Relaxed point defects in GeSi3 (P-4m2)

Each is one defect in a periodic cell, named by the atoms that it adds and removes. Nearby atoms may have rearranged, and its site needn't be the most stable one. Unless it was free, the lattice is the bulk crystal's, which may come from another functional.

One interstitial Ag atom (AgGe16Si48), relaxed in r2SCAN with the lattice free:
65
Lattice="-7.79 -7.79 0 -7.79 7.79 0 23.3701 0 -11.0338" pbc="T T T"
Si 11.676 -5.851 -9.633
Si 7.773 -1.966 -9.646
Si 11.69 -1.966 -9.646
Si 15.563 -1.946 -9.646
Si 7.772 1.939 -9.644
Si 11.691 1.939 -9.644
Si 15.577 1.939 -9.633
Si 11.69 5.844 -9.646
Si 9.731 -5.851 -8.283
Si 5.836 -1.956 -8.29
Si 9.731 -2.035 -8.332
Si 13.626 -1.956 -8.29
Si 5.833 1.939 -8.287
Si 9.731 1.939 -8.328
Si 13.629 1.939 -8.287
Si 9.731 5.913 -8.332
Si 9.731 -0.105 -7.002
Si 9.731 3.983 -7.002
Si 5.86 -3.902 -6.95
Si 9.731 -3.923 -6.925
Si 1.941 0.011 -6.925
Si 5.812 -0.011 -6.95
Si 13.65 -0.011 -6.95
Si 5.812 3.888 -6.95
Ge 3.938 -3.854 -5.524
Ge 7.787 -3.907 -5.524
Ge 7.734 -0.058 -5.524
Ge -0.003 -0.005 -5.524
Ge 3.886 -0.005 -5.524
Ag 9.731 1.939 -5.524
Ge 3.886 3.883 -5.524
Ge 7.734 3.936 -5.524
Ge 3.938 7.732 -5.524
Si -3.899 -1.98 -4.099
Si -0.008 -1.932 -4.099
Si 3.891 -1.932 -4.099
Si 0.014 1.939 -4.123
Si 3.869 1.939 -4.123
Si -0.008 5.81 -4.099
Si -0.102 -5.851 -4.046
Si -3.805 1.939 -4.046
Si -5.849 -1.959 -2.761
Si -1.954 -1.956 -2.758
Si 1.941 -1.953 -2.761
Si 1.941 1.939 -2.766
Si -1.954 5.834 -2.758
Si -2.032 -5.851 -2.716
Si -5.849 1.939 -2.721
Si -1.875 1.939 -2.716
Si -5.849 -3.907 -1.416
Si -1.964 -3.893 -1.402
Si -9.754 -0.019 -1.402
Si -5.849 -0.021 -1.405
Si -1.944 -0.019 -1.402
Si 1.941 -0.005 -1.416
Si -5.849 3.899 -1.405
Si -1.944 3.897 -1.402
Ge -7.789 -3.898 -0.004
Ge -3.909 -3.898 -0.004
Ge -11.699 -0.014 -0.004
Ge -7.802 -0.001 -0.011
Ge -3.896 -0.001 -0.011
Ge -7.802 3.879 -0.011
Ge -3.896 3.879 -0.011
Ge -7.789 7.776 -0.004
